Relaxed structures: amorphous Si82Al10La8 oxide

A learned potential made each cell by melting and quenching, and DFT then relaxed it at 0 K.

A cell of the glass, with its volume free (Al3La3O65Si28), relaxed in r2SCAN+rVV10:
99
Lattice="11.1422 0 0 0 11.1422 0 0 0 11.1422" pbc="T T T"
Si 0.009 8.68 0.103
O 5.184 5.984 0.236
Si 3.123 9.092 0.236
O 2.88 3.164 0.586
La 0.407 2.618 0.729
O 11.126 7.141 0.651
O 3.804 10.516 0.659
O 5.829 1.206 0.821
O 7.93 5.781 0.82
Al 6.584 6.868 0.801
O 10.131 4.604 1.093
O 10.26 9.539 1.083
O 3.318 7.944 1.32
O 10.376 0.998 1.468
O 7.728 3.262 1.653
Si 8.535 4.628 1.734
Si 9.787 10.761 2.018
Al 6.273 2.354 2.066
Si 3.377 3.79 2.077
O 8.167 10.712 2.071
O 3.217 5.411 2.159
O 4.841 3.299 2.375
O 6.614 7.498 2.4
Si 3.209 6.968 2.573
O 5.752 9.873 3.043
O 2.168 3.253 3.131
Si 7.027 10.909 3.224
O 8.855 4.972 3.308
O 1.81 7.294 3.336
O 6.604 1.287 3.41
Si 5.772 8.286 3.485
O 10.472 10.496 3.478
O 4.354 7.482 3.624
O 0.453 1.636 4.192
O 11.119 4.124 4.396
Si 1.208 3.042 4.455
Si 9.537 4.384 4.635
O 7.793 10.386 4.57
Si 11.088 0.186 4.7
Si 1.729 7.142 4.937
O 4.944 4.552 4.986
O 6.399 8.318 5.02
O 9.046 8.076 5.132
O 8.77 3.047 5.177
O 2.559 5.799 5.329
O 0.197 6.951 5.312
O 1.238 10.619 5.324
Si 7.793 9.037 5.452
O 9.956 0.292 5.848
O 2.355 8.35 5.783
O 1.951 3.087 5.909
Si 4.008 5.529 5.944
O 9.322 5.458 5.87
Si 9.891 6.994 5.951
O 4.782 1.938 6.267
Si 5.11 3.477 6.252
Si 7.962 2.701 6.525
O 4.629 6.899 6.519
Si 1.822 9.696 6.507
O 7.571 1.133 6.675
O 6.685 3.665 6.775
Si 8.81 0.047 6.933
O 8.086 9.732 6.943
O 7.322 6.969 7.092
O 4.084 4.41 7.169
O 3.009 10.413 7.29
O 0.194 2.266 7.521
Si 1.546 3.182 7.514
Si 5.819 7.206 7.55
O 9.995 7.307 7.549
O 0.57 9.295 7.479
La 4.888 0.223 7.686
O 8.895 3.065 7.845
O 1.204 4.744 7.896
O 5.655 8.713 8.188
O 9.453 0.545 8.345
Si 11.129 8.124 8.416
Si 10.078 2.053 8.517
La 8.17 5.42 8.496
O 2.477 2.693 8.732
O 5.71 6.126 8.812
O 1.178 7.124 8.867
Si 1.642 5.615 9.2
O 3.194 5.676 9.572
O 10.499 8.752 9.754
Si 5.612 8.873 9.835
O 4.17 1.162 9.901
O 4.993 3.818 9.862
O 9.729 5.914 9.879
O 10.382 2.504 9.988
Si 4.75 5.404 9.967
O 5.826 10.485 10.029
Al 3.6 2.811 10.076
O 4.019 8.601 10.109
O 0.904 5.023 10.559
O 6.695 8.067 10.653
Si 4.935 0.304 11.058
Si 10.669 5.737 11.137
O 1.538 9.256 11.115

A cell of the glass, with its volume free (Al4La2O65Si28), relaxed in r2SCAN+rVV10:
99
Lattice="11.2636 0 0 0 11.2636 0 0 0 11.2636" pbc="T T T"
O 1.322 7.569 0.134
O 6.186 7.793 0.126
O 3.429 10.246 0.299
O 6.682 5.004 0.394
O 9.324 5.854 0.697
O 0.894 3.137 0.777
O 0.634 10.343 0.995
O 6.006 0.307 1.088
Si 7.463 0.941 1.105
O 7.382 2.551 1.061
Al 4.354 0.031 1.225
O 7.83 9.396 1.51
Si 6.905 3.978 1.619
Si 1.625 7.161 1.65
Si 6.767 8.219 1.602
O 1.237 5.605 1.838
O 3.213 7.297 2.001
Si 1.19 4.016 2.077
O 3.52 1.116 2.227
Si 8.794 5.97 2.198
O 7.541 6.993 2.366
O 5.424 8.698 2.403
O 8.313 0.628 2.481
Si 0.39 9.735 2.451
O 5.638 3.865 2.612
O 8.188 4.462 2.579
O 0.758 8.139 2.568
O 2.551 3.557 2.811
Al 8.531 10.15 2.897
O 11.147 3.849 3.143
Si 4.251 7.84 3.119
O 10.205 9.972 3.058
O 9.963 6.24 3.307
Si 3.148 2.152 3.38
O 1.419 10.454 3.485
O 4.995 6.595 3.821
La 9.148 2.254 4.002
Si 10.827 5.154 4.125
Si 5.714 3.328 4.17
O 1.96 1.589 4.327
O 3.515 8.724 4.257
O 4.41 2.404 4.353
O 7.115 2.582 4.394
O 7.679 9.865 4.36
Si 1.532 0.104 4.768
O 0.95 5.588 4.787
O 5.202 10.525 5.122
O 5.615 4.526 5.24
O 9.837 4.519 5.282
Si 4.95 5.972 5.311
O 0.098 0.339 5.525
Si 3.854 9.707 5.511
Si 6.761 10.311 5.569
O 3.393 5.933 5.716
O 2.604 10.695 5.781
Si 1.863 5.927 6.098
O 7.299 0.457 6.157
O 5.75 6.849 6.387
O 9.505 1.666 6.644
O 1.3 7.368 6.581
Si 9.51 5.135 6.811
O 10.007 6.686 6.827
O 6.758 9.231 6.797
Si 11.059 1.156 6.893
O 4.151 8.87 6.871
O 0.731 2.456 6.951
O 7.967 4.922 7.105
Si 8.034 1.253 7.332
O 1.686 4.843 7.287
Si 5.589 8.199 7.252
Si 11.215 7.553 7.467
O 10.857 9.13 7.527
O 7.202 2.532 7.766
O 10.444 4.337 7.846
Si 0.682 3.753 7.935
O 0.072 0.287 8.219
Si 7.252 4.071 8.342
O 8.406 0.283 8.534
O 5.787 4.623 8.677
O 5.709 7.87 8.828
Si 11.176 10.059 8.815
O 0.328 7.18 9.005
O 1.002 3.358 9.431
O 2.989 7.143 9.439
O 8.261 4.132 9.595
O 1.307 9.541 9.629
O 7.991 6.92 9.738
Si 1.606 7.78 9.84
Si 6.899 8.055 9.933
O 7.407 9.571 9.863
O 10.005 10.044 9.91
Si 8.524 10.712 9.902
La 4.441 5.452 10.22
O 1.9 1.161 10.605
Si 1.838 2.768 10.714
Al 8.195 5.468 10.679
O 3.199 3.633 10.795
O 8.358 0.472 11.116
Al 1.853 10.762 11.112

A cell of the glass, with its volume free (Al3La3O65Si28), relaxed in r2SCAN+rVV10:
99
Lattice="11.0817 0 0 0 11.0817 0 0 0 11.0817" pbc="T T T"
O 4.999 2.754 0.041
Si 5.632 4.244 0.009
Si 2.279 0.404 0.172
O 2.485 7.129 0.215
O 0.647 0.298 0.379
Si 5.725 1.338 0.438
Si 9.923 5.66 0.408
O 10.413 9.062 0.748
O 2.629 1.774 0.935
O 3.006 10.238 0.921
O 7.158 1.64 1.056
Si 6.798 8.466 1.119
O 0.138 6.2 1.202
O 8.601 5.808 1.3
O 5.517 9.397 1.319
La 9.745 2.033 1.356
O 6.274 4.467 1.527
Si 1.656 6.654 1.539
O 6.263 7.023 1.61
O 4.918 0.731 1.785
Si 4.317 10.261 1.866
O 2.615 5.432 2.013
Si 7.156 5.769 2.001
O 8.062 8.894 2.023
Si 9.559 9.515 2.116
O 9.563 0.009 2.21
Si 2.167 2.131 2.48
O 0.676 2.651 2.457
O 1.55 7.688 2.787
O 3.341 3.202 3.078
O 8.386 2.593 3.258
O 2.358 0.8 3.403
La 6.123 2.248 3.376
Si 2.99 4.778 3.42
O 10.307 8.81 3.366
O 3.912 9.826 3.356
O 7.376 5.762 3.569
Si 0.651 8.374 3.96
O 10.265 4.071 4.249
O 4.214 5.572 4.164
Si 2.783 10.584 4.263
O 1.693 4.909 4.35
O 1.535 9.602 4.545
Si 8.994 3.131 4.644
O 6.045 0.529 4.81
Si 0.589 4.005 5.083
Si 7.537 5.588 5.151
O 0.266 7.381 5.204
O 7.718 3.977 5.306
O 1.21 2.647 5.611
O 8.886 6.343 5.634
O 3.535 11.033 5.63
O 9.433 2.067 5.712
Si 4.546 5.996 5.724
O 4.669 2.362 5.822
Si 4.933 0.724 5.935
O 6.172 6.073 5.86
Si 10.428 6.439 6.114
O 3.899 7.361 6.326
O 0.115 4.998 6.351
O 3.912 4.792 6.588
Si 4.259 3.31 7.112
Al 1.485 1.92 7.186
O 1.341 0.214 7.416
Al 9.529 2.082 7.423
O 5.29 0.4 7.508
O 9.201 0.417 7.721
O 10.39 6.847 7.695
O 2.965 2.671 7.803
O 5.658 3.483 7.935
Si 3.776 7.948 7.869
O 2.709 9.149 7.962
O 0.042 2.511 8.062
O 8.527 3.44 8.068
O 7.761 7.126 8.356
O 5.185 8.498 8.371
Si 1.857 10.363 8.591
Si 7.063 3.286 8.727
O 3.301 6.734 8.824
Si 9.28 7.37 8.777
O 9.45 8.974 8.775
O 7.227 10.193 8.786
Si 8.891 10.478 8.85
Si 6.137 0.382 8.863
La 0.216 4.597 8.926
Al 6.724 8.355 9.029
O 7.061 1.683 9.088
O 0.699 9.663 9.544
O 2.625 0.267 9.681
O 6.9 4.221 10.056
O 2.048 4.831 10.07
O 9.804 6.558 10.094
O 5.408 0.269 10.308
Si 3.115 5.999 10.257
O 9.495 11.001 10.28
O 4.574 5.397 10.726
O 7.187 8.382 10.669
Si 10.856 10.184 10.765
O 10.13 4.144 10.987

A cell of the glass, with its volume free (Al3La3O65Si28), relaxed in r2SCAN+rVV10:
99
Lattice="11.4894 0 0 0 11.4894 0 0 0 11.4894" pbc="T T T"
O 10.395 9.204 0.083
Si 4.577 1.672 0.161
O 3.513 2.912 0.289
Si 1.895 2.791 0.372
O 6.05 1.95 0.723
O 3.913 0.459 0.993
O 7.89 8.878 1.09
O 1.496 1.422 1.182
O 1.37 4.099 1.198
Al 6.306 9.63 1.206
Si 4.822 6.967 1.394
Si 9.44 9.071 1.384
O 4.883 8.592 1.589
O 6.305 6.506 1.896
Si 2.636 0.559 2.001
O 8.355 1.905 2.044
Si 6.763 2.37 2.11
O 10.654 3.152 2.123
O 6.719 3.971 2.082
O 10.15 7.857 2.248
O 8.742 5.664 2.33
O 9.572 10.403 2.348
O 3.65 6.358 2.372
Si 0.414 4.098 2.488
Si 7.166 5.397 2.625
O 2.352 10.64 2.646
O 6.074 10.572 2.658
O 11.374 5.579 2.908
Si 9.453 2.566 3.003
Si 9.982 6.449 2.986
O 3.038 1.625 3.228
O 6.134 1.764 3.445
La 4.091 9.574 3.734
O 1.284 3.553 3.788
Si 9.286 10.476 3.93
Al 6.484 0.145 3.957
O 8.767 3.671 4.047
O 6.807 5.504 4.218
O 10.104 1.781 4.325
Si 2.07 2.204 4.37
La 3.156 5.821 4.388
O 5.089 7.555 4.367
O 8.575 9.064 4.435
O 8.161 11.484 4.486
O 9.674 6.68 4.595
O 10.693 10.616 4.677
O 1.137 1.036 4.946
Si 6.099 6.618 5.136
Si 9.35 2.843 5.346
O 5.664 10.835 5.304
Si 8.805 7.784 5.371
O 1.557 9.939 5.439
O 2.59 7.665 5.469
Si 0.474 11.151 5.492
O 2.963 2.863 5.567
O 7.304 7.396 5.909
O 5.058 5.829 6.142
O 8.207 2.22 6.298
O 10.329 3.75 6.261
Si 1.733 8.634 6.425
O 9.415 8.374 6.761
La 7.299 10.288 6.802
O 0.406 7.795 6.882
O 0.068 11.34 7.027
O 6.394 3.899 7.063
Si 3.21 2.694 7.18
O 4.314 1.543 7.484
Si 5.219 4.912 7.504
Si 7.544 2.926 7.608
O 3.796 4.131 7.627
O 10.014 6.023 7.597
Si 10.106 4.424 7.742
Si 10.513 7.556 7.673
O 2.337 9.279 7.771
O 9.012 11.337 7.768
O 1.808 2.386 7.899
Si 10.516 0.109 8.246
O 8.72 3.787 8.333
O 6.797 1.792 8.487
O 11.407 4.121 8.639
O 5.646 10.975 8.58
Si 5.338 1.095 8.663
O 10.875 1.626 8.741
O 5.579 5.723 8.786
Si 0.594 2.674 8.943
O 3.196 7.33 9.23
O 10.463 8.091 9.175
O 5.774 8.458 9.272
Si 2.592 8.8 9.32
O 10.931 10.665 9.49
Al 4.843 6.986 9.706
Si 5.274 9.879 9.836
O 3.646 9.878 9.953
O 4.666 1.41 10.064
O 1.229 8.897 10.21
Si 11.14 9.22 10.154
O 1.201 2.72 10.421
O 5.993 10.392 11.155
O 4.717 6.568 11.359

A cell of the glass, with its volume free (Al4La2O65Si28), relaxed in r2SCAN+rVV10:
99
Lattice="11.2318 0 0 0 11.2318 0 0 0 11.2318" pbc="T T T"
La 6.754 6.31 0.098
O 7.746 10.286 0.121
O 2.5 2.021 0.325
Si 1.701 6.834 0.279
Si 8.939 9.206 0.333
O 0.571 0.188 0.739
O 4.537 10.832 0.71
O 2.556 5.625 0.923
O 8.926 4.541 0.953
O 8.343 7.846 0.96
O 8.534 1.385 1.223
O 1.116 7.742 1.483
O 9.972 9.742 1.547
Si 2.8 2.339 1.885
O 3.774 3.611 2.014
O 4.911 5.904 2.042
O 6.006 1.24 2.116
Si 11.203 10.725 2.058
Si 4.798 0.223 2.223
Si 3.438 5.169 2.188
O 3.406 1.031 2.548
O 1.366 2.678 2.553
Al 8.462 4.395 2.641
O 7.43 5.87 2.574
Al 7.609 1.456 2.73
Si 1.684 8.33 2.89
O 0.942 9.758 2.929
O 10.963 0.666 3.121
La 9.57 7.508 3.098
O 3.236 8.271 3.085
Si 6.004 6.339 3.213
O 6.046 7.913 3.344
O 7.842 3.037 3.378
O 4.952 10.411 3.405
O 2.647 5.425 3.578
Si 0.65 1.847 3.748
O 9.729 5.122 3.676
O 8.101 0.165 3.807
O 0.899 7.351 3.987
Al 4.669 8.836 3.966
O 10.786 2.794 4.401
O 5.647 5.521 4.527
Si 1.68 6.078 4.723
O 1.83 1.454 4.791
Si 10.422 4.259 4.903
O 9.205 8.199 5.074
O 0.52 5.103 5.263
Si 8.299 0.118 5.38
O 4.423 8.347 5.625
O 9.883 11.118 5.8
O 7.858 1.617 5.972
Si 6.231 5.724 6.039
O 2.53 6.546 5.979
O 7.537 9.992 6.008
O 9.419 3.974 6.131
O 7.14 7.082 6.088
Si 8.076 8.437 6.211
O 6.922 4.299 6.342
Si 2.004 1.447 6.409
Si 8.068 3.143 6.52
Si 3.862 7.229 6.619
O 1.168 0.112 6.854
O 4.932 6.019 6.943
O 3.534 1.422 7.031
O 1.254 2.73 7.007
Si 10.817 11.167 7.107
O 8.59 8.354 7.767
O 10.236 1.233 7.937
O 10.737 9.835 8.014
O 8.113 2.91 8.133
O 3.45 7.762 8.081
O 5.548 2.797 8.446
Si 4.127 1.982 8.474
O 10.85 7.21 8.482
Al 1.446 3.269 8.616
Si 9.955 8.566 8.602
O 0.504 4.663 8.845
O 3.063 3.009 9.09
Si 6.945 2.714 9.218
O 4.533 0.745 9.44
Si 10.925 5.897 9.421
Si 10.307 1.557 9.497
Si 3.946 7.887 9.603
O 0.719 1.705 9.758
O 9.36 5.491 9.798
O 4.526 9.379 9.802
O 7.161 1.381 10.105
O 5.115 6.877 10.082
O 9.803 2.933 10.157
O 9.668 8.81 10.182
O 9.585 0.385 10.294
O 7.29 3.985 10.271
O 2.42 10.893 10.305
Si 4.058 10.782 10.41
O 2.616 7.694 10.525
Si 8.92 4.166 10.639
O 0.357 6.28 10.845
Si 1.581 0.867 10.93
Si 8.172 0.617 11.125

A cell of the glass, with its volume free (Al3La3O65Si28), relaxed in r2SCAN+rVV10:
99
Lattice="11.4026 0 0 0 11.4026 0 0 0 11.4026" pbc="T T T"
O 2.276 8.421 0.228
Si 8.354 9.429 0.24
O 2.155 5.739 0.307
Si 5.709 5.682 0.509
O 5.225 4.037 0.948
O 7.203 5.723 1.012
Si 1.756 7.126 1.049
O 7.762 10.735 0.978
O 0.155 7.188 1.229
O 9.303 8.587 1.203
O 0.974 2.893 1.337
O 4.762 6.748 1.284
O 4.008 10.07 1.362
O 3.142 1.131 1.466
Si 4.235 0.097 2.073
O 8.106 1.785 2.066
Si 10.563 8.155 2.084
Si 7.386 0.376 2.158
O 5.751 0.593 2.154
La 8.062 4.055 2.229
Si 2.098 2.148 2.289
O 2.487 7.122 2.506
O 11.399 9.422 2.611
Al 4.673 3.927 2.74
Si 4.077 6.865 2.743
O 3.136 3.188 2.936
O 1.257 1.229 3.313
O 9.945 7.278 3.29
O 6.195 3.592 3.528
O 4.412 5.507 3.54
O 4.635 8.147 3.57
O 7.743 11.004 3.558
O 3.797 11.279 3.672
La 1.163 10.593 3.98
O 7.771 6.025 4.117
Si 8.827 7.202 4.458
O 8.188 8.704 4.764
Si 8.299 10.313 4.88
Si 4.514 8.398 5.152
O 9.892 10.712 5.184
Si 4.405 11.35 5.184
O 5.48 1.091 5.542
La 6.206 4.943 5.509
O 2.898 8.376 5.549
O 5.037 9.899 5.513
O 9.689 6.765 5.765
O 5.356 7.3 5.965
O 3.058 0.201 6.057
O 7.597 11.066 6.166
O 9.618 4.066 6.258
O 0.587 11.322 6.346
O 7.592 2.39 6.454
Si 6.74 0.987 6.589
Si 10.368 11.385 6.605
O 10.011 1.526 6.779
Si 9.283 5.6 6.82
Si 9.069 2.802 7.097
O 7.714 5.577 7.077
O 0.969 7.394 7.15
Si 2.385 8.175 7.125
Si 1.987 11.215 7.194
O 2.122 9.694 7.645
Al 5.177 7.085 7.722
O 5.056 5.325 7.771
O 9.932 10.548 7.887
O 10.337 5.814 8.032
O 3.535 7.563 8.005
O 6.211 0.937 8.096
Si 11.386 6.969 8.39
O 1.948 0.73 8.494
O 9.054 3.141 8.682
O 6.299 7.941 8.66
O 10.563 8.245 8.894
Si 4.615 4.787 9.23
O 3.005 4.866 9.346
Si 10.351 9.782 9.262
O 5.106 3.319 9.539
Si 6.673 0.524 9.625
O 0.908 6.449 9.591
O 6.583 10.348 9.568
O 8.223 1.038 9.828
O 0.331 10.423 9.774
Si 1.519 0.084 9.944
Si 6.148 8.849 9.947
Si 8.757 2.536 10.184
Si 1.728 5.227 10.23
O 0.785 3.923 10.327
O 5.307 5.786 10.351
O 9.237 9.924 10.381
O 4.624 8.855 10.497
O 2.797 10.756 10.561
O 5.789 1.148 10.813
O 0.964 1.298 10.797
Al 5.867 2.87 11.009
O 7.596 3.304 11.018
O 10.108 2.611 11.118
O 7.156 8.45 11.159
Si 0.334 2.694 11.258
Si 3.439 9.5 11.343
